Relaxed structures from a DFT study of the etch step (*N)2(*NH)Si(OCH3) + HF(g) → (*N)2SiF(OCH3)···*NH2 (HF adding across the Si-N back bond (to *NH)) on β-Si3N4(0001) with 6.0 NH2 and 6.0 NH per nm²

They can include metastable forms, forms that only their symmetry keeps from distorting, and reference structures, such as a clean host or a free molecule. Many lattices were held, and may come from another functional. Learned potentials proposed many of the starting structures, and made any amorphous part.

A slab (1 C, 1 F, 47 H, 68 N, 1 O and 45 Si atoms), relaxed in r2SCAN+rVV10 with the first 60 atoms held:
163
Lattice="13.1581 0 0 -6.5791 11.3953 0 0 0 25" pbc="T T F"
H 10.907 0.976 6
H 6.859 1.361 6
H 1.971 1.461 6
H 4.328 4.775 6
H 0.28 5.159 6
H 8.55 5.26 6
H -2.251 8.573 6
H 6.859 8.958 6
H 1.971 9.058 6
H 4.546 1.866 6.36
H -0.657 2.727 6.36
H 9.269 3.005 6.359
H -2.033 5.664 6.36
H 5.922 6.525 6.36
H 2.689 6.803 6.359
H 4.546 9.463 6.36
H -0.657 10.323 6.36
H -3.89 10.602 6.359
N 8.772 0 7.197
Si 10.487 0.212 7.197
Si 7.731 1.379 7.197
Si 1.52 2.207 7.197
N -0.203 2.392 7.197
N 4.609 2.426 7.197
N 8.752 2.779 7.197
N 2.193 3.798 7.197
Si 3.908 4.011 7.197
Si 1.152 5.177 7.197
Si 8.099 6.006 7.197
N -1.97 6.225 7.197
N 6.376 6.191 7.197
N 2.173 6.577 7.197
N -4.386 7.597 7.197
Si -2.672 7.809 7.197
Si 7.731 8.975 7.197
Si 1.52 9.804 7.197
N -0.203 9.989 7.197
N 4.609 10.023 7.197
N -4.406 10.375 7.197
N 4.386 0 8.649
N 10.985 1.02 8.649
N 1.97 1.372 8.649
N 6.783 1.406 8.649
Si 5.059 1.591 8.649
Si -1.152 2.42 8.649
Si 9.251 3.586 8.649
N -2.193 3.799 8.649
N 4.406 4.818 8.649
N 0.203 5.205 8.649
N 8.549 5.171 8.649
Si -1.52 5.389 8.649
Si 5.427 6.218 8.649
Si 2.672 7.384 8.649
N 4.386 7.597 8.649
N -2.173 8.617 8.649
N 1.97 8.969 8.649
N 6.782 9.003 8.649
Si 5.059 9.188 8.649
Si -1.152 10.017 8.649
Si -3.908 11.183 8.649
N 8.771 0 10.127
Si 10.492 0.2 10.102
Si 7.74 1.389 10.099
Si 1.508 2.212 10.095
N -0.218 2.388 10.1
N 4.613 2.415 10.092
N 8.761 2.791 10.094
N 2.192 3.802 10.129
Si 3.912 4.002 10.099
Si 1.158 5.193 10.102
Si 8.087 6.006 10.101
N -1.961 6.209 10.095
N 6.361 6.187 10.093
N 2.181 6.592 10.095
N -4.385 7.596 10.123
Si -2.665 7.796 10.101
Si 7.737 8.984 10.101
Si 1.504 9.806 10.101
N -0.221 9.991 10.095
N 4.618 10.011 10.094
N -4.404 10.392 10.097
N 6.79 1.417 11.549
Si 5.073 1.585 11.546
N 6.794 9.001 11.548
N 10.981 1.004 11.556
N 1.972 1.389 11.552
Si -1.162 2.398 11.565
Si 9.249 3.599 11.556
N 4.409 4.806 11.551
N 0.215 5.216 11.557
N 8.538 5.172 11.551
Si -1.506 5.385 11.559
Si 5.419 6.212 11.555
Si 2.669 7.406 11.554
N 4.387 7.6 11.648
N -2.174 8.603 11.553
N 1.952 8.976 11.553
Si 5.078 9.189 11.558
Si -1.167 10.004 11.557
Si -3.92 11.193 11.563
N 4.38 0.001 11.656
N -2.187 3.793 11.658
N 4.565 2.467 12.924
N 8.746 2.726 12.937
N 6.424 6.21 12.936
N -2.012 6.258 12.937
N 2.17 6.532 12.935
N -0.16 10.006 12.937
N 4.577 10.064 12.936
N -4.453 10.34 12.939
Si 10.471 0.229 13.025
Si 7.719 1.362 13.01
Si 1.545 2.24 12.982
N -0.146 2.384 12.951
Si 3.902 4.042 13.015
Si 1.139 5.175 13.021
Si 8.121 6.006 13.013
Si -2.685 7.831 13.019
Si 7.711 8.954 13.02
Si 1.536 9.803 13.019
N 8.761 -0.001 13.17
N 2.197 3.812 13.176
N -4.386 7.596 13.166
H 9.509 2.67 13.615
H -2.434 5.627 13.62
H 2.924 6.501 13.622
H 6.098 6.911 13.607
H -0.518 10.656 13.636
H 4.319 1.819 13.664
H -0.517 3.009 13.667
H 4.229 9.432 13.655
H -3.779 10.401 13.698
N 10.865 1.142 14.436
N 6.718 1.315 14.428
O 2.025 1.385 14.358
N 4.343 4.936 14.418
N 0.145 5.102 14.429
N 8.689 5.181 14.421
N -2.249 8.724 14.432
N 6.71 8.831 14.422
N 2.094 8.978 14.427
H -0.541 5.836 14.546
H 6.163 2.142 14.607
H 8.393 4.226 14.566
H 5.309 5.192 14.558
H 1.772 8.034 14.587
H -1.267 8.898 14.595
H 11.837 1.16 14.717
H 6.173 9.658 14.651
H 0.929 0.476 14.994
H 10.306 0.86 15.234
H 7.249 8.567 15.24
H 7.226 1.046 15.262
H 3.86 4.73 15.28
H 0.635 4.911 15.293
H 8.644 5.722 15.275
H -2.717 8.424 15.278
H 2.097 9.525 15.278
H 3.435 2.505 15.418
F 0.286 0.133 15.632
C 2.456 2.04 15.555
H 1.741 2.806 15.873
H 2.527 1.279 16.333

A slab (1 C, 1 F, 47 H, 68 N, 1 O and 45 Si atoms), relaxed in r2SCAN+rVV10 with the first 60 atoms held:
163
Lattice="13.1581 0 0 -6.5791 11.3953 0 0 0 25" pbc="T T F"
H 10.907 0.976 6
H 6.859 1.361 6
H 1.971 1.461 6
H 4.328 4.775 6
H 0.28 5.159 6
H 8.55 5.26 6
H -2.251 8.573 6
H 6.859 8.958 6
H 1.971 9.058 6
H 4.546 1.866 6.36
H -0.657 2.727 6.36
H 9.269 3.005 6.359
H -2.033 5.664 6.36
H 5.922 6.525 6.36
H 2.689 6.803 6.359
H 4.546 9.463 6.36
H -0.657 10.323 6.36
H -3.89 10.602 6.359
N 8.772 0 7.197
Si 10.487 0.212 7.197
Si 7.731 1.379 7.197
Si 1.52 2.207 7.197
N -0.203 2.392 7.197
N 4.609 2.426 7.197
N 8.752 2.779 7.197
N 2.193 3.798 7.197
Si 3.908 4.011 7.197
Si 1.152 5.177 7.197
Si 8.099 6.006 7.197
N -1.97 6.225 7.197
N 6.376 6.191 7.197
N 2.173 6.577 7.197
N -4.386 7.597 7.197
Si -2.672 7.809 7.197
Si 7.731 8.975 7.197
Si 1.52 9.804 7.197
N -0.203 9.989 7.197
N 4.609 10.023 7.197
N -4.406 10.375 7.197
N 4.386 0 8.649
N 10.985 1.02 8.649
N 1.97 1.372 8.649
N 6.783 1.406 8.649
Si 5.059 1.591 8.649
Si -1.152 2.42 8.649
Si 9.251 3.586 8.649
N -2.193 3.799 8.649
N 4.406 4.818 8.649
N 0.203 5.205 8.649
N 8.549 5.171 8.649
Si -1.52 5.389 8.649
Si 5.427 6.218 8.649
Si 2.672 7.384 8.649
N 4.386 7.597 8.649
N -2.173 8.617 8.649
N 1.97 8.969 8.649
N 6.782 9.003 8.649
Si 5.059 9.188 8.649
Si -1.152 10.017 8.649
Si -3.908 11.183 8.649
Si 10.505 0.195 10.106
Si 7.745 1.379 10.095
Si 1.516 2.192 10.139
N -0.218 2.405 10.104
N 4.623 2.422 10.086
N 8.759 2.786 10.09
N 2.189 3.786 10.131
Si 3.907 4.001 10.1
Si 1.158 5.179 10.098
Si 8.072 6.011 10.098
N -1.963 6.225 10.081
N 6.347 6.178 10.102
N 2.174 6.586 10.091
N 8.767 7.594 10.116
Si -2.672 7.807 10.099
Si 7.738 8.984 10.099
Si 1.507 9.8 10.104
N -0.214 9.989 10.091
N 4.628 10.01 10.099
N -4.387 10.377 10.095
N 2.208 11.39 10.136
N 6.813 1.408 11.546
Si 5.095 1.601 11.541
Si -1.223 2.458 11.499
Si 9.213 3.618 11.541
N 0.203 5.196 11.549
Si -1.514 5.419 11.54
N -2.175 8.606 11.547
N 4.403 0.019 11.616
N 11.013 1.007 11.575
N 1.914 1.341 11.607
N 10.926 3.836 11.605
N 4.359 4.806 11.56
N 8.503 5.179 11.551
Si 5.397 6.186 11.566
Si 2.67 7.39 11.552
N 4.385 7.592 11.647
N 1.952 8.965 11.557
N 6.8 9 11.553
Si 5.087 9.171 11.556
Si -1.168 10.009 11.551
Si -3.891 11.18 11.558
N 4.634 2.487 12.912
N 8.747 2.725 12.922
N -2.016 6.273 12.921
N 2.186 6.493 12.925
N -0.157 10.02 12.93
N 4.568 10.036 12.936
N -4.308 10.254 12.926
Si 10.473 0.198 13.024
Si 7.723 1.36 13.015
N -0.288 2.622 13.008
Si 3.822 3.981 13.007
Si 1.161 5.134 13.001
Si 8.098 6.006 13.018
N 6.398 6.186 12.956
Si -2.699 7.841 13.031
Si 7.74 8.963 13.014
Si 1.533 9.8 13.017
N 8.758 7.585 13.142
N 8.772 -0.001 13.177
Si 1.476 1.99 13.18
N 2.105 3.7 13.174
H -0.411 3.575 13.386
H 4.231 1.853 13.604
H -2.396 5.641 13.624
H 2.942 6.44 13.611
H 6.06 6.866 13.638
H 4.158 9.401 13.623
H -0.508 10.674 13.628
H -0.878 2.08 13.671
H 9.376 2.902 13.696
F 0.556 0.665 13.841
H -4.224 10.819 13.766
O 2.653 1.482 14.347
N 6.739 1.305 14.432
N 4.232 4.898 14.421
N 0.122 5.116 14.388
N 8.673 5.178 14.429
N 6.76 8.921 14.432
N 2.096 8.963 14.417
N 11.023 1.019 14.459
H -0.508 5.895 14.529
H 1.799 8.004 14.544
N -2.165 8.498 14.53
H -1.174 8.714 14.538
H 6.074 2.053 14.576
H 5.213 5.101 14.567
H 6.137 9.704 14.575
H 8.195 4.329 14.696
H -2.664 9.321 14.843
H 11.859 0.635 14.883
H 10.324 1.213 15.162
H 0.563 4.823 15.25
H 8.793 5.79 15.227
H 7.205 1.033 15.286
H 3.79 4.575 15.272
H 7.277 8.704 15.274
H 2.049 9.485 15.281
C 2.375 1.639 15.715
H 2.053 2.668 15.948
H 1.588 0.95 16.053
H 3.287 1.437 16.287

A slab (1 C, 1 F, 47 H, 68 N, 1 O and 45 Si atoms), relaxed in r2SCAN+rVV10 with the first 60 atoms held:
163
Lattice="13.1581 0 0 -6.5791 11.3953 0 0 0 25" pbc="T T F"
H 10.907 0.976 6
H 6.859 1.361 6
H 1.971 1.461 6
H 4.328 4.775 6
H 0.28 5.159 6
H 8.55 5.26 6
H -2.251 8.573 6
H 6.859 8.958 6
H 1.971 9.058 6
H 4.546 1.866 6.36
H -0.657 2.727 6.36
H 9.269 3.005 6.359
H -2.033 5.664 6.36
H 5.922 6.525 6.36
H 2.689 6.803 6.359
H 4.546 9.463 6.36
H -0.657 10.323 6.36
H -3.89 10.602 6.359
N 8.772 0 7.197
Si 10.487 0.212 7.197
Si 7.731 1.379 7.197
Si 1.52 2.207 7.197
N -0.203 2.392 7.197
N 4.609 2.426 7.197
N 8.752 2.779 7.197
N 2.193 3.798 7.197
Si 3.908 4.011 7.197
Si 1.152 5.177 7.197
Si 8.099 6.006 7.197
N -1.97 6.225 7.197
N 6.376 6.191 7.197
N 2.173 6.577 7.197
N -4.386 7.597 7.197
Si -2.672 7.809 7.197
Si 7.731 8.975 7.197
Si 1.52 9.804 7.197
N -0.203 9.989 7.197
N 4.609 10.023 7.197
N -4.406 10.375 7.197
N 4.386 0 8.649
N 10.985 1.02 8.649
N 1.97 1.372 8.649
N 6.783 1.406 8.649
Si 5.059 1.591 8.649
Si -1.152 2.42 8.649
Si 9.251 3.586 8.649
N -2.193 3.799 8.649
N 4.406 4.818 8.649
N 0.203 5.205 8.649
N 8.549 5.171 8.649
Si -1.52 5.389 8.649
Si 5.427 6.218 8.649
Si 2.672 7.384 8.649
N 4.386 7.597 8.649
N -2.173 8.617 8.649
N 1.97 8.969 8.649
N 6.782 9.003 8.649
Si 5.059 9.188 8.649
Si -1.152 10.017 8.649
Si -3.908 11.183 8.649
N 8.775 0 10.132
Si 10.495 0.2 10.101
Si 7.736 1.388 10.103
Si 1.509 2.212 10.094
N -0.219 2.39 10.099
N 4.614 2.412 10.094
N 8.765 2.787 10.096
N 2.192 3.801 10.118
Si 3.913 3.998 10.099
Si 1.16 5.191 10.098
Si 8.088 6.007 10.103
N -1.963 6.212 10.092
N 6.363 6.187 10.093
N 2.181 6.592 10.094
N -4.386 7.598 10.127
Si -2.666 7.798 10.102
Si 7.737 8.986 10.1
Si 1.503 9.805 10.102
N -0.221 9.991 10.096
N 4.619 10.01 10.096
N -4.406 10.392 10.095
N 1.955 1.385 11.547
N 11 1.001 11.566
N 6.787 1.405 11.552
Si 5.068 1.581 11.553
Si -1.154 2.41 11.565
Si 9.253 3.603 11.553
N 4.412 4.797 11.551
N 0.216 5.222 11.55
N 8.546 5.178 11.553
Si -1.503 5.393 11.555
Si 5.421 6.198 11.555
Si 2.667 7.401 11.555
N 4.386 7.589 11.645
N -2.171 8.6 11.554
N 1.948 8.972 11.556
N 6.79 9.003 11.551
Si 5.075 9.173 11.552
Si -1.172 10.007 11.558
Si -3.927 11.196 11.562
N -2.206 11.393 11.65
N -2.182 3.799 11.654
N 4.546 2.448 12.932
N 8.745 2.719 12.913
N 6.424 6.19 12.935
N -2.006 6.258 12.938
N 2.171 6.539 12.944
N -0.171 10.014 12.942
N 4.544 10.028 12.939
N -4.446 10.325 12.932
Si 10.448 0.201 12.994
Si 7.711 1.367 13.022
Si 1.551 2.229 12.996
N -0.157 2.413 12.978
Si 3.897 4.027 13.014
Si 1.146 5.176 13.009
Si 8.119 5.994 13.025
Si -2.683 7.83 13.021
Si 7.718 8.942 13.016
Si 1.52 9.801 13.018
N 2.191 3.814 13.131
N 8.774 7.587 13.172
N 2.178 11.391 13.163
H -0.435 3.189 13.591
H -2.428 5.622 13.616
H 2.931 6.48 13.623
H 6.089 6.864 13.626
H 4.081 9.389 13.589
H -0.507 10.683 13.636
H 4.216 1.821 13.661
H -3.762 10.384 13.684
H 9.278 2.918 13.752
O 2.113 1.444 14.332
H 11.906 1.434 14.313
N 6.732 1.317 14.442
N 4.322 4.917 14.429
N 0.145 5.064 14.411
N 8.69 5.199 14.442
N -2.253 8.724 14.433
N 6.702 8.823 14.408
N 2.096 8.988 14.431
N 11.001 0.987 14.485
H 6.083 2.089 14.535
H 5.98 9.517 14.53
H 5.303 5.115 14.577
H -0.533 5.797 14.569
H 1.793 8.033 14.569
H -1.275 8.924 14.588
H 8.387 4.283 14.739
H 0.641 0.063 14.825
H 11.16 0.259 15.18
H 10.093 1.837 15.214
H 8.829 5.8 15.243
C 1.314 0.787 15.293
H 7.322 1.278 15.269
H 3.884 4.577 15.275
H 0.63 4.811 15.262
H -2.706 8.414 15.283
H 7.175 8.61 15.275
H 1.998 9.531 15.28
F 9.407 2.402 15.749
H 0.728 1.51 15.877
H 1.976 0.246 15.976

A slab (1 C, 1 F, 47 H, 68 N, 1 O and 45 Si atoms), relaxed in r2SCAN+rVV10 with the first 60 atoms held:
163
Lattice="13.1581 0 0 -6.5791 11.3953 0 0 0 25" pbc="T T F"
H 10.907 0.976 6
H 6.859 1.361 6
H 1.971 1.461 6
H 4.328 4.775 6
H 0.28 5.159 6
H 8.55 5.26 6
H -2.251 8.573 6
H 6.859 8.958 6
H 1.971 9.058 6
H 4.546 1.866 6.36
H -0.657 2.727 6.36
H 9.269 3.005 6.359
H -2.033 5.664 6.36
H 5.922 6.525 6.36
H 2.689 6.803 6.359
H 4.546 9.463 6.36
H -0.657 10.323 6.36
H -3.89 10.602 6.359
N 8.772 0 7.197
Si 10.487 0.212 7.197
Si 7.731 1.379 7.197
Si 1.52 2.207 7.197
N -0.203 2.392 7.197
N 4.609 2.426 7.197
N 8.752 2.779 7.197
N 2.193 3.798 7.197
Si 3.908 4.011 7.197
Si 1.152 5.177 7.197
Si 8.099 6.006 7.197
N -1.97 6.225 7.197
N 6.376 6.191 7.197
N 2.173 6.577 7.197
N -4.386 7.597 7.197
Si -2.672 7.809 7.197
Si 7.731 8.975 7.197
Si 1.52 9.804 7.197
N -0.203 9.989 7.197
N 4.609 10.023 7.197
N -4.406 10.375 7.197
N 4.386 0 8.649
N 10.985 1.02 8.649
N 1.97 1.372 8.649
N 6.783 1.406 8.649
Si 5.059 1.591 8.649
Si -1.152 2.42 8.649
Si 9.251 3.586 8.649
N -2.193 3.799 8.649
N 4.406 4.818 8.649
N 0.203 5.205 8.649
N 8.549 5.171 8.649
Si -1.52 5.389 8.649
Si 5.427 6.218 8.649
Si 2.672 7.384 8.649
N 4.386 7.597 8.649
N -2.173 8.617 8.649
N 1.97 8.969 8.649
N 6.782 9.003 8.649
Si 5.059 9.188 8.649
Si -1.152 10.017 8.649
Si -3.908 11.183 8.649
N 8.77 0.001 10.133
Si 10.49 0.198 10.093
Si 7.735 1.391 10.103
Si 1.513 2.213 10.093
N -0.216 2.384 10.099
N 4.618 2.411 10.096
N 8.762 2.789 10.097
N 2.193 3.8 10.111
Si 3.913 3.998 10.099
Si 1.16 5.189 10.103
Si 8.088 6.007 10.105
N -1.962 6.211 10.096
N 6.361 6.187 10.093
N 2.177 6.594 10.093
N -4.385 7.598 10.12
Si -2.667 7.797 10.102
Si 7.739 8.985 10.1
Si 1.501 9.805 10.101
N -0.223 9.99 10.099
N 4.618 10.012 10.095
N -4.404 10.392 10.096
N 1.961 1.388 11.545
N 4.403 4.801 11.549
Si 2.669 7.405 11.55
N 6.793 9.005 11.549
N 10.986 1.003 11.553
N 6.791 1.408 11.558
Si 5.068 1.584 11.559
Si -1.155 2.406 11.558
Si 9.252 3.611 11.552
N -2.181 3.793 11.644
N 0.221 5.21 11.558
N 8.544 5.182 11.558
Si -1.495 5.383 11.552
Si 5.414 6.199 11.552
N 4.386 7.596 11.642
N -2.173 8.595 11.558
N 1.954 8.981 11.557
Si 5.08 9.176 11.551
Si -1.175 10.002 11.559
Si -3.927 11.197 11.564
N -2.204 11.393 11.658
N 4.554 2.46 12.937
N 8.757 2.716 12.919
N 6.41 6.186 12.931
N -2.012 6.251 12.93
N 2.168 6.55 12.933
N -0.168 10.01 12.943
N 4.558 10.045 12.938
N -4.454 10.328 12.935
Si 10.445 0.206 12.973
Si 7.717 1.373 13.022
Si 1.548 2.228 12.994
N -0.159 2.367 12.968
Si 3.886 4.036 13.017
Si 1.152 5.187 13.036
Si 8.102 6.001 13.04
Si -2.689 7.82 13.024
Si 7.717 8.939 13.019
Si 1.522 9.795 13.023
N 2.18 3.81 13.121
N 8.758 -0.001 13.193
N 8.774 7.586 13.153
H 2.915 6.508 13.628
H 6.064 6.84 13.633
H 4.113 9.407 13.602
H -0.521 10.666 13.638
H 4.217 1.835 13.664
H -0.578 2.966 13.678
H 9.3 2.97 13.738
H -2.166 5.618 13.708
H -3.78 10.4 13.695
O 2.118 1.442 14.329
N 6.734 1.329 14.44
N 4.29 4.929 14.43
N -2.249 8.694 14.443
N 6.716 8.811 14.414
N 2.095 8.98 14.436
H 12.022 0.874 14.55
N 11.013 0.998 14.478
N 8.389 5.208 14.538
N 0.32 5.304 14.531
H 6.082 2.089 14.585
H 7.913 4.319 14.628
H 5.255 5.139 14.641
H -0.326 6.078 14.608
H 1.806 8.019 14.57
H -1.27 8.883 14.605
H 6.004 9.495 14.61
H 10.908 2.32 14.744
H 9.321 5.092 14.912
H -5.819 11.382 14.916
F 10.918 3.386 14.972
H -0.084 4.498 14.989
H 7.148 8.436 15.247
H 10.585 0.507 15.262
C 1.326 0.833 15.324
H 7.224 1.098 15.295
H 3.749 4.707 15.255
H -2.717 8.388 15.287
H 1.991 9.511 15.291
H 0.641 1.557 15.79
H 1.988 0.446 16.104

A slab (1 C, 1 F, 47 H, 68 N, 1 O and 45 Si atoms), relaxed in r2SCAN+rVV10 with the first 60 atoms held:
163
Lattice="13.1581 0 0 -6.5791 11.3953 0 0 0 25" pbc="T T F"
H 10.907 0.976 6
H 6.859 1.361 6
H 1.971 1.461 6
H 4.328 4.775 6
H 0.28 5.159 6
H 8.55 5.26 6
H -2.251 8.573 6
H 6.859 8.958 6
H 1.971 9.058 6
H 4.546 1.866 6.36
H -0.657 2.727 6.36
H 9.269 3.005 6.359
H -2.033 5.664 6.36
H 5.922 6.525 6.36
H 2.689 6.803 6.359
H 4.546 9.463 6.36
H -0.657 10.323 6.36
H -3.89 10.602 6.359
N 8.772 0 7.197
Si 10.487 0.212 7.197
Si 7.731 1.379 7.197
Si 1.52 2.207 7.197
N -0.203 2.392 7.197
N 4.609 2.426 7.197
N 8.752 2.779 7.197
N 2.193 3.798 7.197
Si 3.908 4.011 7.197
Si 1.152 5.177 7.197
Si 8.099 6.006 7.197
N -1.97 6.225 7.197
N 6.376 6.191 7.197
N 2.173 6.577 7.197
N -4.386 7.597 7.197
Si -2.672 7.809 7.197
Si 7.731 8.975 7.197
Si 1.52 9.804 7.197
N -0.203 9.989 7.197
N 4.609 10.023 7.197
N -4.406 10.375 7.197
N 4.386 0 8.649
N 10.985 1.02 8.649
N 1.97 1.372 8.649
N 6.783 1.406 8.649
Si 5.059 1.591 8.649
Si -1.152 2.42 8.649
Si 9.251 3.586 8.649
N -2.193 3.799 8.649
N 4.406 4.818 8.649
N 0.203 5.205 8.649
N 8.549 5.171 8.649
Si -1.52 5.389 8.649
Si 5.427 6.218 8.649
Si 2.672 7.384 8.649
N 4.386 7.597 8.649
N -2.173 8.617 8.649
N 1.97 8.969 8.649
N 6.782 9.003 8.649
Si 5.059 9.188 8.649
Si -1.152 10.017 8.649
Si -3.908 11.183 8.649
N 8.771 -0.001 10.128
Si 10.493 0.2 10.104
Si 7.738 1.389 10.101
Si 1.509 2.212 10.097
N -0.217 2.393 10.101
N 4.617 2.415 10.093
N 8.76 2.791 10.093
N 2.192 3.805 10.13
Si 3.915 4 10.101
Si 1.158 5.192 10.098
Si 8.087 6.005 10.102
N -1.96 6.21 10.095
N 6.361 6.183 10.093
N 2.179 6.592 10.094
N -4.382 7.594 10.127
Si -2.663 7.798 10.103
Si 7.739 8.982 10.1
Si 1.503 9.806 10.1
N -0.221 9.989 10.096
N 4.62 10.011 10.093
N -4.402 10.389 10.094
N 1.977 1.395 11.546
Si 2.677 7.409 11.546
N 6.796 8.989 11.546
N 4.384 0.002 11.647
N 10.985 0.999 11.561
N 6.793 1.421 11.553
Si 5.074 1.585 11.552
Si -1.163 2.398 11.565
Si 9.245 3.598 11.556
N 4.411 4.8 11.558
N 0.211 5.222 11.561
N 8.533 5.173 11.555
Si -1.516 5.383 11.556
Si 5.42 6.206 11.555
N 4.391 7.597 11.638
N -2.166 8.596 11.558
N 1.95 8.972 11.553
Si 5.083 9.183 11.551
Si -1.167 10.005 11.559
Si -3.917 11.198 11.555
N 10.967 3.792 11.652
N -0.146 2.398 12.944
N 4.559 2.454 12.937
N 8.75 2.724 12.937
N -2.024 6.246 12.944
N 6.419 6.211 12.941
N 2.204 6.525 12.93
N -0.158 10.01 12.938
N 4.573 10.048 12.928
N -4.443 10.325 12.91
Si 10.48 0.217 13.03
Si 7.723 1.36 13.014
Si 1.542 2.211 12.999
Si 3.9 4.028 13.021
Si 1.171 5.173 12.989
Si 8.115 6.004 13.02
Si -2.69 7.835 13.027
Si 7.718 8.959 13.017
Si 1.538 9.806 13.016
N 2.188 3.804 13.185
N 8.767 7.593 13.178
N 2.19 11.393 13.172
H 4.2 1.81 13.636
H 9.514 2.674 13.612
H -2.493 5.616 13.602
H 2.979 6.461 13.592
H 6.089 6.905 13.614
H 4.195 9.416 13.633
H -0.505 10.676 13.629
H -3.911 10.549 13.743
H -0.587 2.822 13.758
O 2.088 1.332 14.282
H -0.527 6.035 14.303
N 6.722 1.297 14.424
N 4.332 4.932 14.427
N 8.689 5.174 14.417
N -2.226 8.7 14.441
N 6.722 8.883 14.427
N 2.107 8.977 14.419
N 10.87 1.082 14.452
N 0.201 5.332 14.469
H 6.099 2.078 14.58
H 8.411 4.214 14.563
H 5.31 5.161 14.554
H 1.82 8.018 14.553
H -1.247 8.909 14.577
H 6.102 9.666 14.588
H 11.79 1.371 14.739
H -0.43 4.246 15.108
H 10.251 0.988 15.242
H 0.814 5.676 15.206
H 7.214 1.05 15.273
H 3.905 4.618 15.288
H 8.688 5.705 15.277
H -2.671 8.398 15.297
H 7.231 8.649 15.27
H 2.078 9.507 15.279
C 2.071 1.823 15.613
F -0.874 3.434 15.599
H 2.892 2.534 15.78
H 1.125 2.317 15.858
H 2.213 0.972 16.284

A slab (1 C, 1 F, 47 H, 68 N, 1 O and 45 Si atoms), relaxed in r2SCAN+rVV10 with the first 60 atoms held:
163
Lattice="13.1581 0 0 -6.5791 11.3953 0 0 0 25" pbc="T T F"
H 10.907 0.976 6
H 6.859 1.361 6
H 1.971 1.461 6
H 4.328 4.775 6
H 0.28 5.159 6
H 8.55 5.26 6
H -2.251 8.573 6
H 6.859 8.958 6
H 1.971 9.058 6
H 4.546 1.866 6.36
H -0.657 2.727 6.36
H 9.269 3.005 6.359
H -2.033 5.664 6.36
H 5.922 6.525 6.36
H 2.689 6.803 6.359
H 4.546 9.463 6.36
H -0.657 10.323 6.36
H -3.89 10.602 6.359
N 8.772 0 7.197
Si 10.487 0.212 7.197
Si 7.731 1.379 7.197
Si 1.52 2.207 7.197
N -0.203 2.392 7.197
N 4.609 2.426 7.197
N 8.752 2.779 7.197
N 2.193 3.798 7.197
Si 3.908 4.011 7.197
Si 1.152 5.177 7.197
Si 8.099 6.006 7.197
N -1.97 6.225 7.197
N 6.376 6.191 7.197
N 2.173 6.577 7.197
N -4.386 7.597 7.197
Si -2.672 7.809 7.197
Si 7.731 8.975 7.197
Si 1.52 9.804 7.197
N -0.203 9.989 7.197
N 4.609 10.023 7.197
N -4.406 10.375 7.197
N 4.386 0 8.649
N 10.985 1.02 8.649
N 1.97 1.372 8.649
N 6.783 1.406 8.649
Si 5.059 1.591 8.649
Si -1.152 2.42 8.649
Si 9.251 3.586 8.649
N -2.193 3.799 8.649
N 4.406 4.818 8.649
N 0.203 5.205 8.649
N 8.549 5.171 8.649
Si -1.52 5.389 8.649
Si 5.427 6.218 8.649
Si 2.672 7.384 8.649
N 4.386 7.597 8.649
N -2.173 8.617 8.649
N 1.97 8.969 8.649
N 6.782 9.003 8.649
Si 5.059 9.188 8.649
Si -1.152 10.017 8.649
Si -3.908 11.183 8.649
N 8.772 0 10.128
Si 10.493 0.2 10.102
Si 7.74 1.389 10.099
Si 1.507 2.212 10.095
N -0.218 2.387 10.099
N 4.614 2.415 10.092
N 8.762 2.791 10.094
N 2.192 3.802 10.13
Si 3.912 4.002 10.099
Si 1.158 5.192 10.102
Si 8.087 6.006 10.101
N -1.96 6.21 10.096
N 6.361 6.187 10.093
N 2.18 6.592 10.095
N -4.384 7.595 10.125
Si -2.665 7.796 10.102
Si 7.738 8.984 10.101
Si 1.504 9.806 10.101
N -0.221 9.991 10.096
N 4.618 10.011 10.094
N -4.404 10.392 10.097
N 6.791 1.415 11.549
Si 5.073 1.584 11.546
N 6.793 9 11.547
N 10.982 1.004 11.556
N 1.971 1.389 11.551
Si -1.161 2.398 11.564
Si 9.251 3.598 11.555
N 4.409 4.806 11.551
N 0.216 5.215 11.558
N 8.538 5.171 11.551
Si -1.505 5.385 11.56
Si 5.419 6.211 11.555
Si 2.669 7.405 11.555
N 4.386 7.599 11.648
N -2.173 8.603 11.553
N 1.951 8.975 11.554
Si 5.078 9.188 11.558
Si -1.167 10.004 11.558
Si -3.92 11.193 11.562
N 4.38 0.001 11.657
N -2.186 3.794 11.658
N 4.568 2.468 12.923
N 8.748 2.725 12.935
N 6.424 6.21 12.936
N -2.011 6.259 12.939
N 2.169 6.532 12.936
N -0.16 10.006 12.937
N 4.577 10.064 12.935
N -4.453 10.337 12.936
Si 10.471 0.229 13.024
Si 7.721 1.362 13.009
Si 1.546 2.238 12.982
N -0.145 2.385 12.951
Si 3.903 4.042 13.016
Si 1.139 5.173 13.022
Si 8.121 6.005 13.013
Si -2.686 7.831 13.019
Si 7.711 8.952 13.018
Si 1.536 9.803 13.019
N 2.198 3.81 13.181
N 8.771 7.594 13.166
N 2.183 11.394 13.17
H 9.511 2.669 13.613
H -2.435 5.627 13.621
H 2.923 6.503 13.624
H 6.099 6.914 13.605
H -0.518 10.655 13.637
H 4.338 1.823 13.67
H -0.514 3.016 13.664
H 4.229 9.432 13.655
H -3.777 10.397 13.695
O 2.022 1.372 14.35
N 10.865 1.144 14.434
N 6.723 1.316 14.43
N 4.346 4.936 14.418
N 0.146 5.094 14.43
N 8.688 5.177 14.419
N -2.253 8.728 14.431
N 6.707 8.827 14.419
N 2.096 8.98 14.429
H 6.179 2.15 14.616
H 8.392 4.219 14.55
H 5.312 5.195 14.556
H -0.536 5.829 14.558
H 1.77 8.038 14.591
H -1.269 8.893 14.597
H 6.171 9.654 14.649
H 11.84 1.172 14.705
H 0.923 0.467 14.99
H 10.318 0.851 15.236
H 7.243 8.557 15.236
H 7.236 1.042 15.259
H 3.861 4.738 15.28
H 0.636 4.886 15.289
H 8.624 5.709 15.277
H -2.725 8.428 15.274
H 2.097 9.53 15.277
H 3.403 2.55 15.387
F 0.284 0.128 15.635
C 2.481 1.988 15.554
H 1.724 2.662 15.971
H 2.675 1.189 16.272
